Relaxed structures: Pnma Ca2Si(100) on Imm2 SrSi6N8(100)

1 cell of Ca2Si(100) on 1 of SrSi6N8(100), with [010] along [001]; the film is strained by +3.0% and −0.1% in the plane and −1.3% along its normal. The learned potential PET-MAD placed the film on the substrate, for up to three pairs of terminations. DFT then relaxed up to 6 Å on each side of the interface, with the rest of the substrate held and the rest of the film rigid, and the same atoms of each slab alone.

The interface (24 Ca, 40 N, 42 Si and 5 Sr atoms), relaxed in r2SCAN+rVV10:
111
Lattice="4.8067 0 0 0 9.2684 0 0 0 56" pbc="T T F"
N 0.351 4.637 7.251
Si 4.588 3.321 8.044
N 3.149 2.546 8.07
Si 4.583 5.946 8.05
N 3.149 6.727 8.071
Si 2.374 3.364 9.346
Si 2.373 5.908 9.346
N 0.699 2.849 9.433
N 0.699 6.42 9.436
Sr 4.745 9.264 9.709
N 3.056 2.812 10.89
N 3.057 6.452 10.893
Si 4.763 3.138 11.038
Si 4.765 6.125 11.041
N 2.616 9.266 11.07
N 0.305 4.631 11.695
Si 2.351 1.507 11.786
Si 2.351 7.758 11.786
N 0.641 1.814 11.942
N 0.641 7.451 11.945
Si 4.715 1.177 13.38
N 3.054 1.702 13.38
Sr 2.403 4.634 13.38
N 3.054 7.567 13.38
Si 4.715 8.091 13.38
N 0.646 1.829 14.812
N 0.646 7.439 14.812
Si 2.349 1.487 14.98
N 0.268 4.634 15.018
Si 2.349 7.781 14.98
N 2.671 0 15.675
Si 4.753 3.147 15.712
Si 4.753 6.121 15.712
N 3.05 2.805 15.881
N 3.05 6.463 15.881
Sr 0 0 17.312
N 0.65 2.933 17.312
Si 2.312 3.457 17.312
Si 2.312 5.812 17.312
N 0.65 6.336 17.312
N 3.05 2.805 18.743
N 3.05 6.463 18.743
N 2.671 0 18.95
Si 4.753 3.147 18.912
Si 4.753 6.121 18.912
Si 2.349 1.487 19.644
N 0.268 4.634 19.606
Si 2.349 7.781 19.644
N 0.646 1.829 19.812
N 0.646 7.439 19.812
Si 4.715 1.177 21.244
N 3.054 1.702 21.244
Sr 2.403 4.634 21.244
N 3.054 7.567 21.244
Si 4.715 8.091 21.244
N 0.645 1.848 22.658
N 0.633 7.472 22.707
Si 2.35 1.509 22.828
N 0.272 4.687 22.903
Si 2.349 7.771 22.851
N 2.634 0.014 23.542
Si 4.753 3.185 23.561
N 3.058 2.817 23.704
Si 4.75 6.152 23.663
N 3.044 6.489 23.777
Sr 0.132 0.064 24.844
N 0.652 2.908 25.125
Si 2.313 3.457 25.144
Si 2.295 5.799 25.212
N 0.652 6.397 25.272
N 3.052 2.766 26.586
N 3.047 6.242 26.638
Si 0.006 2.999 26.78
Si 4.714 6.102 26.954
Si 1.937 1.519 27.423
N 0.299 4.513 27.487
Ca 2.413 8.056 27.766
Ca 2.519 4.504 28.322
Si 0.064 7.385 29.127
Ca 4.734 1.199 29.574
Ca 0.037 4.95 30.945
Ca 2.403 7.977 31.215
Ca 2.434 2.476 32.106
Si 0.018 0.693 32.739
Si 2.421 5.419 32.966
Ca 0.016 7.078 33.674
Ca 0.017 3.423 34.705
Ca 2.423 0.108 34.979
Ca 2.42 5.719 36.008
Si 2.421 2.743 36.714
Si 0.017 7.372 36.711
Ca 0.019 1.082 37.418
Ca 0.018 4.739 38.45
Ca 2.42 8.053 38.722
Ca 2.422 2.441 39.752
Si 0.018 0.79 40.464
Si 2.421 5.419 40.457
Ca 0.016 7.078 41.166
Ca 0.017 3.423 42.197
Ca 2.423 0.108 42.471
Ca 2.42 5.719 43.5
Si 2.421 2.743 44.206
Si 0.017 7.372 44.203
Ca 0.019 1.068 44.87
Ca 0.022 4.722 45.947
Ca 2.422 8.047 46.291
Ca 2.424 2.257 47.182
Si 0.021 0.746 47.847
Si 2.418 5.269 48.194
Ca 0.01 7.227 48.809
Ca 0.013 3.522 49.328

The strained slab of Pnma Ca2Si(100) alone (24 Ca and 12 Si atoms), relaxed in r2SCAN+rVV10:
36
Lattice="4.8067 0 0 0 9.2684 0 0 0 34.56" pbc="T T F"
Ca 2.399 9.075 6.514
Ca 2.398 5.379 7.012
Si 4.802 7.345 7.658
Si 2.398 2.591 8.034
Ca 4.802 1.072 8.667
Ca 4.803 4.562 9.537
Ca 2.4 7.886 9.921
Ca 2.4 2.283 10.993
Si 2.4 5.246 11.641
Si 4.803 0.57 11.691
Ca 4.802 6.905 12.349
Ca 4.803 3.25 13.38
Ca 2.402 9.203 13.654
Ca 2.4 5.546 14.683
Si 2.4 2.57 15.389
Si 4.803 7.199 15.386
Ca 4.805 0.909 16.093
Ca 4.804 4.566 17.125
Ca 2.399 7.88 17.397
Ca 2.401 2.268 18.427
Si 4.804 0.617 19.139
Si 2.4 5.246 19.132
Ca 4.802 6.905 19.841
Ca 4.803 3.25 20.872
Ca 2.402 9.203 21.146
Ca 2.4 5.546 22.175
Si 2.4 2.57 22.881
Si 4.803 7.199 22.878
Ca 4.805 0.895 23.545
Ca 0.001 4.549 24.622
Ca 2.402 7.874 24.966
Ca 2.404 2.084 25.857
Si 0 0.573 26.522
Si 2.397 5.096 26.869
Ca 4.796 7.055 27.484
Ca 4.799 3.349 28.003
